Relaxed structures: HfSi on BAs(110)

The contact is strained to fit the semiconductor's face, in one or more orientations, and the learned potential PET-MAD chose the terminations. DFT then relaxed each cell, with the semiconductor's middle held.

A periodic cell with two interfaces (As52B47Hf24Si18), relaxed in r2SCAN:
141
Lattice="6.769 0 0 0 9.5728 0 3.0128 2.4345 33.5235" pbc="T T T"
B 1.692 2.393 0
B 5.077 2.393 0
As 0 3.59 0
As 3.385 3.59 0
B 1.692 7.18 0
B 5.077 7.18 0
As 0 8.376 0
As 3.385 8.376 0
As 1.692 1.197 1.692
As 5.077 1.197 1.692
B 3.385 4.786 1.692
B 6.769 4.786 1.692
As 1.692 5.983 1.692
As 5.077 5.983 1.692
B 3.385 9.573 1.692
B 6.769 9.573 1.692
B 1.692 2.393 3.385
B 5.077 2.393 3.385
As 3.385 3.59 3.385
As 6.769 3.59 3.385
B 1.692 7.18 3.385
B 5.077 7.18 3.385
As 3.385 8.376 3.385
As 6.769 8.376 3.385
As 1.682 1.141 5.038
B 6.798 4.827 5.046
As 1.712 6.01 5.044
As 5.07 1.205 5.118
B 3.381 4.795 5.051
As 5.083 5.965 5.056
B 3.397 9.561 5.103
B 6.737 9.556 5.127
B 1.633 2.387 6.623
As 3.326 3.567 6.71
As 6.805 3.681 6.746
B 5.04 7.134 6.728
B 1.721 7.245 6.676
B 5.118 2.495 6.753
As 6.746 8.347 6.901
As 3.427 8.433 6.881
As 1.58 1.267 8.344
As 1.612 6.164 8.389
B 3.164 4.64 8.496
As 4.686 5.879 8.456
As 5.359 2.003 8.768
Hf 1.186 3.742 9.422
Hf 3.667 9.843 9.484
Hf 6.321 7.206 9.729
Hf 4.733 3.887 10.567
Hf 7.017 10.213 10.572
Hf 2.826 6.907 10.67
Si 2.637 2.199 11.382
Si 7.22 5.375 11.474
Si 4.943 8.614 11.493
Si 7.008 2.913 11.985
Si 2.509 9.331 11.963
Si 4.926 6.158 12.09
Hf 4.841 1.399 12.862
Hf 2.65 4.561 12.851
Hf 7.199 7.765 12.873
Hf 1.504 1.391 13.91
Hf 6.041 4.55 13.939
Hf 3.738 7.788 13.934
Si 3.715 2.949 14.774
Si 1.469 6.12 14.759
Si 5.967 9.345 14.753
Si 6.07 2.203 15.343
Si 3.817 5.402 15.336
Si 1.536 8.622 15.339
Hf 1.528 3.768 16.201
Hf 6.023 6.98 16.151
Hf 3.744 10.172 16.18
Hf 4.941 3.759 17.235
Hf 2.578 6.979 17.225
Hf 7.127 10.177 17.293
Si 4.861 8.603 18.047
Si 7.264 5.447 18.082
Si 2.771 2.187 18.172
Si 4.798 6.148 18.516
Si 7.17 2.994 18.677
Si 2.582 9.302 18.701
Hf 2.767 4.454 19.483
Hf 6.968 7.832 19.455
Hf 5.095 10.96 19.655
Hf 6.052 4.904 20.444
Hf 3.441 7.314 20.517
Hf 8.317 10.868 20.687
B 6.39 2.442 21.617
B 6.33 7.17 21.642
As 4.995 8.92 21.603
As 4.438 3.322 21.665
As 8.083 3.786 21.701
As 8.125 8.333 21.808
As 3.081 6.039 23.201
As 2.962 10.795 23.31
B 4.667 4.716 23.356
B 8.143 4.869 23.427
As 6.369 5.986 23.353
B 4.754 9.737 23.45
As 6.423 10.928 23.439
B 8.057 9.611 23.455
B 2.994 2.426 25.037
B 3.032 7.209 24.98
As 4.708 8.431 25.044
B 6.439 2.49 25.126
As 4.704 3.605 25.074
As 8.118 3.677 25.103
B 6.363 7.201 25.072
As 8.071 8.371 25.078
As 3.025 6.042 26.727
B 4.707 9.618 26.748
As 3.005 10.8 26.736
B 4.696 4.822 26.755
B 8.106 4.851 26.778
As 6.388 6.012 26.759
B 8.088 9.591 26.762
As 6.409 10.809 26.766
B 3.01 2.427 28.44
As 4.7 3.626 28.446
B 3.02 7.224 28.437
B 6.394 7.221 28.446
As 4.706 8.424 28.445
B 6.401 2.436 28.452
As 8.095 3.636 28.453
As 8.091 8.41 28.453
B 4.705 4.828 30.139
B 8.09 4.828 30.139
As 3.013 6.024 30.139
As 6.397 6.024 30.139
B 4.705 9.614 30.139
B 8.09 9.614 30.139
As 3.013 10.811 30.139
As 6.397 10.811 30.139
B 3.013 2.434 31.831
B 6.397 2.434 31.831
As 4.705 3.631 31.831
As 8.09 3.631 31.831
B 3.013 7.221 31.831
B 6.397 7.221 31.831
As 4.705 8.417 31.831
As 8.09 8.417 31.831
